Relaxed structures from a DFT study of one Ne atom in amorphous SiOCN with 11% H (modelled as Si40O40N18C10H14)

They can include metastable forms, forms that only their symmetry keeps from distorting, and reference structures, such as a clean host or a free molecule. Many lattices were held, and may come from another functional. Learned potentials proposed many of the starting structures, and made any amorphous part.

A cell of the film with one added Ne (10 C, 14 H, 18 N, 1 Ne, 40 O and 40 Si atoms), relaxed in r2SCAN+rVV10:
123
Lattice="11.5815 -0.0167 -0.0418 -0.0167 11.3919 0.1708 -0.0417 0.1703 11.4235" pbc="T T T"
Si 0.797 3.098 0.329
Si 3.902 7.58 0.305
Si 6.073 5.608 0.466
O 5.456 7.097 0.484
Si 3.997 10.45 0.686
N 6.756 2.421 0.769
O 5.37 11.365 0.789
Si 5.265 1.577 0.985
Si 11.043 5.589 1.033
O 0.92 6.283 1.049
N 1.976 2.107 1.083
N 11.368 3.902 1.381
N 2.989 4.666 1.736
N 3.077 7.48 1.811
O 8.833 3.615 1.988
N 6.419 5.068 2.042
Si 7.228 3.531 2.063
Si 2.086 6.106 2.212
Si 2.855 2.978 2.334
N 10.288 6.413 2.321
H 9.269 6.456 2.332
N 3.687 10.142 2.336
H 6.182 8.21 2.445
Si 10.301 3.276 2.601
H 11.245 1.151 2.66
Ne 0.272 9.438 2.718
C 4.394 1.796 2.761
Si 3.796 8.501 2.948
N 10.56 1.686 3.2
C 5.513 7.84 3.235
Si 3.634 0.09 3.284
Si 5.991 6.003 3.448
O 6.913 2.968 3.539
O 1.939 3.177 3.671
Si 10.935 5.845 3.814
O 2.144 0.386 3.931
O 10.448 4.282 3.862
C 1.288 5.97 3.947
H 5.919 8.296 4.149
O 4.882 5.008 4.168
Si 5.719 2.177 4.29
N 2.85 8.472 4.342
H 7.9 7.178 4.376
O 6.412 0.745 4.624
H 8.102 5.432 4.62
C 7.378 6.252 4.631
Si 10.236 0.928 4.716
Si 1.707 4.316 4.829
O 4.31 10.752 4.78
O 8.93 11.333 4.901
O 10.196 6.491 5.091
Si 1.784 7.385 5.09
O -0.018 0.163 5.295
Si 1.583 0.133 5.449
Si 3.487 9.551 5.489
H 11.043 3.603 5.611
O 0.455 8.154 5.637
Si 4.622 4.548 5.72
Si 7.491 11.368 5.706
O 3.043 4.303 5.757
O 9.809 1.954 5.897
N 5.45 2.971 5.881
N 7.182 9.715 5.937
H 6.194 9.463 6.029
C 0.435 3.85 6.054
O 2.163 10.125 6.21
Si 10.728 7.469 6.283
H 0.853 2.909 6.449
Si 6.791 6.245 6.386
O 4.563 8.734 6.371
O 2.587 6.988 6.474
O 2.198 1.113 6.605
N 5.085 5.987 6.642
O 9.616 8.596 6.604
O 7.381 4.817 6.856
Si 4.067 7.316 7.097
Si 8.1 8.866 7.104
C 7.48 0.857 7.238
O 7.3 7.466 7.325
Si 9.213 1.711 7.391
Si 5.945 2.089 7.416
Si 0.29 4.792 7.615
O 4.56 1.326 7.839
C 11.069 6.427 7.75
O 8.966 3.183 7.924
Si 2.998 0.854 8.037
O 1.833 4.935 8.118
H 10.09 6.27 8.218
Si 7.775 4.187 8.263
O 10.483 1.19 8.375
H 0.101 6.987 8.524
O 8.202 9.734 8.489
O 11.356 3.661 8.688
N 4.079 7.971 8.674
O 3.193 10.691 8.719
O 3.895 3.855 8.839
Si 7.226 11.01 8.877
O 8.509 5.4 9.047
C 6.506 3.099 9.072
Si 2.297 3.757 9.111
O 5.739 10.318 9.081
C 1.939 1.889 9.218
Si 0.025 2.13 9.212
Si 4.278 9.584 9.305
H 3.677 7.33 9.362
Si 4.983 3.516 9.992
H 8.978 0.429 10.183
C 7.883 0.528 10.257
Si 7.51 2.356 10.584
Si 8.787 5.083 10.598
O 8.75 3.447 10.731
N 1.879 4.219 10.724
O 11.393 2.25 10.793
O 3.04 6.627 10.887
Si 2.684 1.655 11.002
N 4.296 2.264 11.013
N 4.027 9.296 11.032
N 4.883 4.836 11.055
O 10.151 5.793 11.077
O 7.516 5.78 11.274
H 7.577 11.362 11.328
Si 3.182 5.079 11.453
O 2.739 11.469 11.472
